Relaxed structures from a DFT study of these cases:
- atomic N on the Si-terminated C54-TiSi2(111) surface; axes a < b < c, 1.5 N atoms/nm²
- subsurface interstitial N under the Si-terminated C54-TiSi2(111) surface; axes a < b < c, 1.5 N atoms/nm²
- inward diffusion of N at the Si-terminated C54-TiSi2(111) surface; axes a < b < c, 1.5 N atoms/nm²
- outward diffusion of N at the Si-terminated C54-TiSi2(111) surface; axes a < b < c, 1.5 N atoms/nm²
- the transition state for diffusion of N into the Si-terminated C54-TiSi2(111) surface; axes a < b < c, 1.5 N atoms/nm²

They can include metastable forms, forms that only their symmetry keeps from distorting, and reference structures, such as a clean host or a free molecule. Many lattices were held, and may come from another functional. Learned potentials proposed many of the starting structures, and made any amorphous part.

A slab (1 N, 36 Si and 18 Ti atoms), relaxed in rev-vdW-DF2 with the first 15 atoms held:
55
Lattice="7.6399 0 0 -3.5942 8.9087 0 0 0 24.4" pbc="T T F"
Si 1.923 2.756 5.5
Si -1.822 5.725 5.5
Si 2.073 8.695 5.5
Si 4.988 2.775 6.434
Si 1.243 5.744 6.434
Si -2.502 8.714 6.434
Ti 3.425 0.784 6.756
Ti -0.319 3.754 6.756
Ti 3.576 6.724 6.756
Ti 6.49 0.804 7.689
Ti 2.746 3.773 7.689
Ti -0.999 6.743 7.689
Si 1.183 1.783 8.011
Si 5.079 4.752 8.011
Si 1.334 7.722 8.011
Si 4.258 1.823 8.931
Si 0.514 4.8 8.924
Si 4.41 7.768 8.931
Si -1.106 2.86 9.211
Si 2.789 5.831 9.209
Si -0.955 8.796 9.218
Si 1.947 2.854 10.141
Si -1.804 5.835 10.141
Si 2.096 8.798 10.144
Ti 0.391 0.864 10.518
Ti 4.281 3.832 10.501
Ti 0.539 6.803 10.503
Ti 3.439 0.905 11.418
Ti -0.308 3.879 11.41
Ti 3.586 6.853 11.416
Si 5.782 1.845 11.722
Si 2.036 4.816 11.713
Si -1.703 7.793 11.763
Si 1.247 1.924 12.7
Si 5.129 4.883 12.685
Si 1.375 7.861 12.708
Si 3.514 2.935 12.974
Si -0.244 5.91 12.975
Si 3.662 8.873 13.007
Si -1.035 2.948 13.738
Si 2.844 5.917 13.743
Si 2.701 0.005 13.818
Ti 1.273 3.95 14.315
Ti -2.472 6.888 14.328
Ti 5.012 0.978 14.359
Ti 4.361 3.985 15.113
Ti 0.623 6.921 15.14
Ti 0.52 1.009 15.239
Si -0.96 5.033 15.47
Si 2.941 8.014 15.45
Si 2.804 2.136 15.626
Si 6.45 2.709 16.084
Si 2.736 5.674 16.104
Si -0.957 8.427 16.258
N 1.897 1.03 16.692

A slab (1 N, 36 Si and 18 Ti atoms), relaxed in rev-vdW-DF2 with the first 15 atoms held:
55
Lattice="7.6399 0 0 -3.5942 8.9087 0 0 0 24.4" pbc="T T F"
Si 1.923 2.756 5.5
Si -1.822 5.725 5.5
Si 2.073 8.695 5.5
Si 4.988 2.775 6.434
Si 1.243 5.744 6.434
Si -2.502 8.714 6.434
Ti 3.425 0.784 6.756
Ti -0.319 3.754 6.756
Ti 3.576 6.724 6.756
Ti 6.49 0.804 7.689
Ti 2.746 3.773 7.689
Ti -0.999 6.743 7.689
Si 1.183 1.783 8.011
Si 5.079 4.752 8.011
Si 1.334 7.722 8.011
Si 4.257 1.831 8.93
Si 0.516 4.8 8.924
Si 4.41 7.768 8.926
Si -1.101 2.859 9.212
Si 2.793 5.828 9.211
Si -0.952 8.8 9.212
Si 1.942 2.865 10.142
Si -1.792 5.825 10.132
Si 2.1 8.788 10.138
Ti 0.387 0.862 10.508
Ti 4.284 3.841 10.506
Ti 0.54 6.808 10.506
Ti 3.438 0.903 11.427
Ti -0.298 3.872 11.422
Ti 3.585 6.838 11.413
Si 5.787 1.833 11.709
Si 2.043 4.832 11.734
Si -1.71 7.776 11.71
Si 1.248 1.896 12.714
Si 5.159 4.897 12.674
Si 1.371 7.87 12.706
Si 3.503 2.956 12.963
Si -0.206 5.9 12.994
Si 3.676 8.863 12.96
Si -1.044 2.94 13.718
Si -0.897 8.849 13.742
Si 2.86 5.943 13.823
Ti -2.445 6.885 14.34
Ti 4.993 1.038 14.376
Ti 1.297 3.94 14.354
Ti 0.487 0.961 15.115
Ti 4.405 3.98 15.094
Ti 0.631 6.963 15.146
Si 2.936 8.01 15.371
Si 2.747 2.102 15.538
Si -0.948 5.102 15.568
Si -1.053 2.759 16.071
Si -0.994 8.646 16.124
N 2.638 3.762 16.15
Si 2.502 5.509 16.216

A slab (1 N, 36 Si and 18 Ti atoms), relaxed in rev-vdW-DF2 with the first 15 atoms held:
55
Lattice="7.6399 0 0 -3.5942 8.9087 0 0 0 24.4" pbc="T T F"
Si 1.923 2.756 5.5
Si -1.822 5.725 5.5
Si 2.073 8.695 5.5
Si 4.988 2.775 6.434
Si 1.243 5.744 6.434
Si -2.502 8.714 6.434
Ti 3.425 0.784 6.756
Ti -0.319 3.754 6.756
Ti 3.576 6.724 6.756
Ti 6.49 0.804 7.689
Ti 2.746 3.773 7.689
Ti -0.999 6.743 7.689
Si 1.183 1.783 8.011
Si 5.079 4.752 8.011
Si 1.334 7.722 8.011
Si 4.267 1.843 8.92
Si 0.511 4.802 8.932
Si 4.415 7.751 8.916
Si -1.097 2.873 9.226
Si 2.789 5.827 9.209
Si -0.953 8.803 9.207
Si -1.795 5.832 10.144
Si 2.081 8.783 10.13
Si 1.946 2.864 10.151
Ti 0.362 0.84 10.446
Ti 4.297 3.845 10.511
Ti 0.533 6.808 10.518
Ti 3.434 0.934 11.416
Ti 3.59 6.862 11.404
Ti -0.27 3.864 11.498
Si 5.764 1.832 11.68
Si 2.089 4.859 11.704
Si -1.692 7.775 11.733
Si 1.306 1.695 12.563
Si 5.177 4.928 12.729
Si 1.388 7.892 12.687
Si 3.557 2.965 13.005
Si -0.229 6.006 13.019
Si 3.645 8.846 12.981
N 0.428 2.9 13.481
Si 2.87 6.027 13.736
Si 2.684 0.044 13.777
Si 6.323 2.96 13.756
Ti 5.012 0.96 14.371
Ti -2.445 6.969 14.398
Ti 1.416 4.115 14.681
Ti 0.522 1.222 15.008
Ti 4.44 4.059 15.173
Ti 0.692 7.06 15.161
Si 2.861 2.148 15.531
Si 3.033 8.2 15.529
Si -0.905 5.183 15.561
Si 2.955 5.906 16.099
Si -0.985 8.746 16.134
Si -1.146 2.842 16.19

A slab (1 N, 36 Si and 18 Ti atoms), relaxed in rev-vdW-DF2 with the first 15 atoms held:
55
Lattice="7.6399 0 0 -3.5942 8.9087 0 0 0 24.4" pbc="T T F"
Si 1.923 2.756 5.5
Si -1.822 5.725 5.5
Si 2.073 8.695 5.5
Si 4.988 2.775 6.434
Si 1.243 5.744 6.434
Si -2.502 8.714 6.434
Ti 3.425 0.784 6.756
Ti -0.319 3.754 6.756
Ti 3.576 6.724 6.756
Ti 6.49 0.804 7.689
Ti 2.746 3.773 7.689
Ti -0.999 6.743 7.689
Si 1.183 1.783 8.011
Si 5.079 4.752 8.011
Si 1.334 7.722 8.011
Si 4.26 1.838 8.925
Si 0.518 4.798 8.926
Si 4.41 7.77 8.927
Si -1.099 2.867 9.209
Si 2.797 5.827 9.213
Si -0.953 8.801 9.213
Si 1.947 2.865 10.146
Si -1.793 5.818 10.148
Si 2.105 8.774 10.13
Ti 0.391 0.868 10.505
Ti 4.286 3.84 10.521
Ti 0.536 6.796 10.504
Ti 3.422 0.911 11.428
Ti -0.31 3.885 11.442
Ti 3.601 6.841 11.421
Si 5.766 1.824 11.617
Si 2.043 4.811 11.726
Si -1.705 7.769 11.718
Si 1.219 1.958 12.698
Si 5.166 4.874 12.739
Si 1.387 7.845 12.674
Si 3.516 2.953 13.007
Si -0.233 5.932 13.043
Si 3.659 8.896 12.996
Si 2.635 0.002 13.727
Si -1.121 2.857 13.695
Si 2.854 5.981 13.728
Ti 4.976 0.923 14.276
Ti 1.274 3.999 14.339
Ti -2.46 6.925 14.365
Ti 0.702 7.074 15.144
Ti 0.423 1.193 15.16
Ti 4.549 3.937 15.186
N -0.571 3.495 15.334
Si 2.804 2.173 15.451
Si 2.997 8.101 15.511
Si -0.813 5.268 15.687
Si 2.876 5.727 16.061
Si -0.988 8.769 16.078
Si 6.091 2.265 16.448

A slab (1 N, 36 Si and 18 Ti atoms), relaxed in rev-vdW-DF2 with the first 15 atoms held:
55
Lattice="7.6399 0 0 -3.5942 8.9087 0 0 0 24.4" pbc="T T F"
Si 1.923 2.756 5.5
Si -1.822 5.725 5.5
Si 2.073 8.695 5.5
Si 4.988 2.775 6.434
Si 1.243 5.744 6.434
Si -2.502 8.714 6.434
Ti 3.425 0.784 6.756
Ti -0.319 3.754 6.756
Ti 3.576 6.724 6.756
Ti 6.49 0.804 7.689
Ti 2.746 3.773 7.689
Ti -0.999 6.743 7.689
Si 1.183 1.783 8.011
Si 5.079 4.752 8.011
Si 1.334 7.722 8.011
Si 4.261 1.836 8.935
Si 0.52 4.796 8.928
Si 4.416 7.782 8.916
Si -1.1 2.848 9.225
Si 2.804 5.839 9.237
Si -0.93 8.824 9.165
Si -1.764 5.784 10.075
Si 1.918 2.86 10.151
Si 2.096 8.8 10.157
Ti 4.261 3.829 10.523
Ti 0.557 6.802 10.498
Ti 0.384 0.845 10.553
Ti 3.401 0.897 11.439
Ti -0.342 3.9 11.426
Ti 3.618 6.855 11.493
Si -1.649 7.791 11.511
Si 5.759 1.845 11.767
Si 2.028 4.799 11.751
Si 1.163 1.942 12.741
Si 5.022 4.838 12.744
N -2.043 6.589 12.842
Si 1.343 7.894 12.751
Si 3.413 2.903 13.028
Si -0.195 5.962 12.983
Si 7.187 0.038 13.055
Si 2.701 0.095 13.83
Si -1.121 3.068 13.767
Si 2.78 5.926 13.806
Ti 5.025 1.034 14.409
Ti 1.223 3.975 14.393
Ti -2.517 6.996 14.716
Ti 4.344 4.061 15.143
Ti 0.472 1.055 15.189
Ti 0.61 7.016 15.187
Si 2.784 2.148 15.546
Si -0.954 5.119 15.593
Si 2.88 8.136 15.623
Si -1.126 2.794 16.121
Si 2.754 5.782 16.167
Si -0.934 8.757 16.197

A slab (1 N, 36 Si and 18 Ti atoms), relaxed in rev-vdW-DF2 with the first 15 atoms held:
55
Lattice="7.6399 0 0 -3.5942 8.9087 0 0 0 24.4" pbc="T T F"
Si 1.923 2.756 5.5
Si -1.822 5.725 5.5
Si 2.073 8.695 5.5
Si 4.988 2.775 6.434
Si 1.243 5.744 6.434
Si -2.502 8.714 6.434
Ti 3.425 0.784 6.756
Ti -0.319 3.754 6.756
Ti 3.576 6.724 6.756
Ti 6.49 0.804 7.689
Ti 2.746 3.773 7.689
Ti -0.999 6.743 7.689
Si 1.183 1.783 8.011
Si 5.079 4.752 8.011
Si 1.334 7.722 8.011
Si 4.259 1.821 8.934
Si 0.523 4.76 8.89
Si 4.388 7.8 8.934
Si -1.1 2.877 9.219
Si 2.796 5.828 9.21
Si -0.975 8.819 9.204
Si 5.77 0.121 10.094
Si 1.993 2.863 10.142
Si -1.877 5.841 10.136
Ti 0.46 6.715 10.446
Ti 4.306 3.831 10.535
Ti 0.452 0.909 10.554
Ti 3.538 0.87 11.448
Ti -0.278 3.949 11.424
Ti 3.514 6.96 11.443
N 1.481 8.033 11.394
Si 5.871 1.939 11.817
Si 2.099 4.785 11.752
Si -1.713 7.778 11.775
Si 1.331 1.993 12.742
Si 5.142 4.939 12.724
Si 3.593 2.952 13.032
Si 7.424 0.083 13.088
Si -0.245 5.898 13.091
Si 1.635 7.982 13.121
Si 2.786 0.018 13.805
Si -0.945 3.058 13.811
Si 2.878 5.935 13.76
Ti 1.363 3.975 14.44
Ti -2.419 6.947 14.431
Ti 5.144 1.12 14.524
Ti 0.586 1.12 15.219
Ti 4.457 4.056 15.164
Ti 0.696 6.993 15.178
Si 2.892 2.169 15.578
Si -0.887 5.151 15.601
Si 3.043 8.144 15.624
Si 2.877 5.8 16.126
Si -1.033 2.826 16.172
Si -0.875 8.735 16.167

A slab (1 N, 36 Si and 18 Ti atoms), relaxed in rev-vdW-DF2 with the first 15 atoms held:
55
Lattice="7.6399 0 0 -3.5942 8.9087 0 0 0 24.4" pbc="T T F"
Si 1.923 2.756 5.5
Si -1.822 5.725 5.5
Si 2.073 8.695 5.5
Si 4.988 2.775 6.434
Si 1.243 5.744 6.434
Si -2.502 8.714 6.434
Ti 3.425 0.784 6.756
Ti -0.319 3.754 6.756
Ti 3.576 6.724 6.756
Ti 6.49 0.804 7.689
Ti 2.746 3.773 7.689
Ti -0.999 6.743 7.689
Si 1.183 1.783 8.011
Si 5.079 4.752 8.011
Si 1.334 7.722 8.011
Si 4.253 1.832 8.934
Si 0.516 4.789 8.916
Si 4.418 7.796 8.922
Si -1.107 2.875 9.216
Si 2.838 5.822 9.197
Si -0.948 8.802 9.233
Si 1.936 2.868 10.149
Si -1.881 5.847 10.138
Si 2.131 8.875 10.149
Ti 0.682 6.843 10.433
Ti 0.413 0.863 10.537
Ti 4.257 3.828 10.545
Ti -0.383 3.993 11.442
Ti 3.522 6.881 11.44
Ti 3.404 0.913 11.463
N -0.717 6.234 11.605
Si 5.75 1.882 11.742
Si 2.044 4.777 11.76
Si -1.797 7.775 11.902
Si 1.188 1.924 12.743
Si 4.865 4.865 12.821
Si 1.373 7.93 12.788
Si 7.187 0.001 13.047
Si 3.439 2.894 13.089
Si -0.543 5.718 13.357
Si -1.104 2.975 13.777
Si 2.691 5.978 13.791
Si -0.904 8.869 13.825
Ti 1.193 3.953 14.385
Ti 4.991 1.036 14.459
Ti -2.593 6.902 14.487
Ti 0.441 1.049 15.182
Ti 4.315 4.002 15.243
Ti 0.562 6.991 15.186
Si 2.718 2.156 15.591
Si 2.882 8.077 15.564
Si -1.039 5.171 15.855
Si 6.509 2.788 16.132
Si 2.704 5.737 16.152
Si -1.045 8.701 16.177

A slab (1 N, 36 Si and 18 Ti atoms), relaxed in rev-vdW-DF2 with the first 15 atoms held:
55
Lattice="7.6399 0 0 -3.5942 8.9087 0 0 0 24.4" pbc="T T F"
Si 1.923 2.756 5.5
Si -1.822 5.725 5.5
Si 2.073 8.695 5.5
Si 4.988 2.775 6.434
Si 1.243 5.744 6.434
Si -2.502 8.714 6.434
Ti 3.425 0.784 6.756
Ti -0.319 3.754 6.756
Ti 3.576 6.724 6.756
Ti 6.49 0.804 7.689
Ti 2.746 3.773 7.689
Ti -0.999 6.743 7.689
Si 1.183 1.783 8.011
Si 5.079 4.752 8.011
Si 1.334 7.722 8.011
Si 4.259 1.831 8.928
Si 0.511 4.799 8.929
Si 4.412 7.758 8.927
Si -1.104 2.859 9.212
Si 2.786 5.827 9.213
Si -0.953 8.798 9.21
Si -1.793 5.827 10.142
Si 2.095 8.789 10.143
Si 1.941 2.873 10.155
Ti 0.385 0.855 10.501
Ti 4.288 3.837 10.513
Ti 0.542 6.802 10.509
Ti 3.44 0.912 11.411
Ti -0.308 3.877 11.42
Ti 3.599 6.854 11.399
Si 5.781 1.834 11.722
Si -1.689 7.776 11.728
Si 2.048 4.839 11.78
Si 1.228 1.888 12.675
Si 5.125 4.921 12.698
Si 1.384 7.834 12.71
Si 3.513 2.925 12.991
Si -0.213 5.898 13.016
Si 3.666 8.879 12.985
Si 2.723 0.032 13.736
Si -1.1 2.981 13.736
Si 2.913 6.099 13.834
Ti 1.276 3.872 14.341
Ti -2.417 6.966 14.344
Ti 5.047 0.969 14.352
Ti 0.53 1.067 15.123
Ti 4.233 4.08 15.136
Ti 0.82 6.75 15.19
N 2.338 5.167 15.376
Si -1.029 5.074 15.506
Si 3.043 8.093 15.492
Si 2.89 1.995 15.553
Si 6.516 2.755 16.089
Si -0.837 8.575 16.071
Si 3.369 6.014 16.648

A slab (1 N, 36 Si and 18 Ti atoms), relaxed in rev-vdW-DF2 with the first 15 atoms held:
55
Lattice="7.6399 0 0 -3.5942 8.9087 0 0 0 24.4" pbc="T T F"
Si 1.923 2.756 5.5
Si -1.822 5.725 5.5
Si 2.073 8.695 5.5
Si 4.988 2.775 6.434
Si 1.243 5.744 6.434
Si -2.502 8.714 6.434
Ti 3.425 0.784 6.756
Ti -0.319 3.754 6.756
Ti 3.576 6.724 6.756
Ti 6.49 0.804 7.689
Ti 2.746 3.773 7.689
Ti -0.999 6.743 7.689
Si 1.183 1.783 8.011
Si 5.079 4.752 8.011
Si 1.334 7.722 8.011
Si 4.258 1.831 8.927
Si 0.515 4.794 8.93
Si 4.409 7.76 8.931
Si -1.106 2.862 9.212
Si 2.79 5.825 9.215
Si -0.958 8.8 9.209
Si 1.94 2.87 10.147
Si -1.798 5.823 10.139
Si 2.096 8.795 10.141
Ti 0.383 0.866 10.501
Ti 4.284 3.83 10.516
Ti 0.544 6.798 10.503
Ti 3.432 0.925 11.414
Ti -0.303 3.877 11.42
Ti 3.594 6.835 11.419
Si 5.785 1.84 11.732
Si -1.7 7.783 11.705
Si 2.039 4.832 11.757
Si 1.223 1.896 12.7
Si 5.13 4.879 12.713
Si 1.4 7.853 12.669
Si 3.504 2.932 13.013
Si -0.228 5.913 12.966
Si 3.658 8.863 12.968
Si 2.688 0.003 13.721
Si -1.069 2.967 13.773
Si 2.916 5.919 13.885
Ti 5.02 0.945 14.331
Ti 1.252 3.949 14.349
Ti -2.405 6.929 14.307
Ti 0.439 0.955 15.13
Ti 0.616 6.981 15.112
Ti 4.335 3.977 15.19
Si 2.727 2.103 15.496
Si 2.96 7.82 15.471
Si -0.999 5.021 15.569
Si 6.357 2.541 16.097
N 0.673 5.132 16.103
Si -0.991 8.673 16.083
Si 2.397 5.421 16.367

A slab (1 N, 36 Si and 18 Ti atoms), relaxed in rev-vdW-DF2 with the first 15 atoms held:
55
Lattice="7.6399 0 0 -3.5942 8.9087 0 0 0 24.4" pbc="T T F"
Si 1.923 2.756 5.5
Si -1.822 5.725 5.5
Si 2.073 8.695 5.5
Si 4.988 2.775 6.434
Si 1.243 5.744 6.434
Si -2.502 8.714 6.434
Ti 3.425 0.784 6.756
Ti -0.319 3.754 6.756
Ti 3.576 6.724 6.756
Ti 6.49 0.804 7.689
Ti 2.746 3.773 7.689
Ti -0.999 6.743 7.689
Si 1.183 1.783 8.011
Si 5.079 4.752 8.011
Si 1.334 7.722 8.011
Si 4.258 1.825 8.925
Si 0.512 4.8 8.932
Si 4.406 7.763 8.925
Si -1.099 2.86 9.206
Si 2.8 5.842 9.198
Si -0.961 8.803 9.215
Si -1.789 5.852 10.137
Si 2.073 8.793 10.136
Si 1.953 2.842 10.178
Ti 0.367 0.841 10.51
Ti 4.328 3.839 10.478
Ti 0.549 6.795 10.552
Ti 3.389 0.935 11.438
Ti -0.306 3.896 11.407
Ti 3.556 6.875 11.426
Si 2.127 4.789 11.642
Si 5.81 1.824 11.691
Si -1.725 7.788 11.754
Si 5.186 4.969 12.644
Si 1.164 1.863 12.736
Si 1.335 7.887 12.736
Si 3.727 2.933 12.869
Si -0.23 5.899 13.038
Si 3.611 8.878 13.029
N 2.551 4.204 13.495
Si -1.076 2.99 13.721
Si 2.635 0.029 13.794
Si 2.795 6.037 13.8
Ti 4.962 1.033 14.374
Ti -2.514 6.939 14.381
Ti 1.13 3.98 14.836
Ti 4.228 4.073 15.043
Ti 0.447 1.091 15.154
Ti 0.608 6.954 15.168
Si -1.105 5.159 15.597
Si 2.911 8.166 15.601
Si 2.784 2.095 15.656
Si 6.414 2.812 16.073
Si 2.802 5.854 16.193
Si -0.965 8.703 16.156

A slab (1 N, 36 Si and 18 Ti atoms), relaxed in rev-vdW-DF2 with the first 15 atoms held:
55
Lattice="7.6399 0 0 -3.5942 8.9087 0 0 0 24.4" pbc="T T F"
Si 1.923 2.756 5.5
Si -1.822 5.725 5.5
Si 2.073 8.695 5.5
Si 4.988 2.775 6.434
Si 1.243 5.744 6.434
Si -2.502 8.714 6.434
Ti 3.425 0.784 6.756
Ti -0.319 3.754 6.756
Ti 3.576 6.724 6.756
Ti 6.49 0.804 7.689
Ti 2.746 3.773 7.689
Ti -0.999 6.743 7.689
Si 1.183 1.783 8.011
Si 5.079 4.752 8.011
Si 1.334 7.722 8.011
Si 4.26 1.833 8.93
Si 0.517 4.802 8.931
Si 4.407 7.762 8.925
Si -1.098 2.86 9.219
Si 2.796 5.828 9.216
Si -0.963 8.8 9.196
Si 1.937 2.869 10.133
Si -1.789 5.824 10.14
Si 2.093 8.808 10.144
Ti 0.383 0.853 10.506
Ti 4.299 3.843 10.528
Ti 0.544 6.811 10.516
Ti 3.427 0.877 11.391
Ti -0.298 3.877 11.42
Ti 3.575 6.863 11.416
Si -1.724 7.772 11.716
Si 5.775 1.857 11.761
Si 2.059 4.826 11.753
Si 1.196 1.854 12.691
Si 5.166 4.909 12.723
Si 1.382 7.893 12.72
Si 3.417 2.97 12.778
Si -0.2 5.899 13.008
Si 3.669 8.85 13.028
Si -0.929 8.868 13.714
Si -0.995 3.007 13.791
Si 2.847 5.994 13.781
Ti 4.941 1.08 14.392
Ti 1.415 3.868 14.363
Ti -2.433 6.915 14.399
N 3.443 2.711 14.51
Ti 0.689 6.998 15.124
Ti 0.528 1.044 15.152
Ti 4.498 4.127 15.291
Si -0.779 5.075 15.541
Si 2.947 8.149 15.519
Si 2.697 2.273 16.109
Si -0.921 8.717 16.055
Si -1.083 2.739 16.168
Si 2.821 5.813 16.162
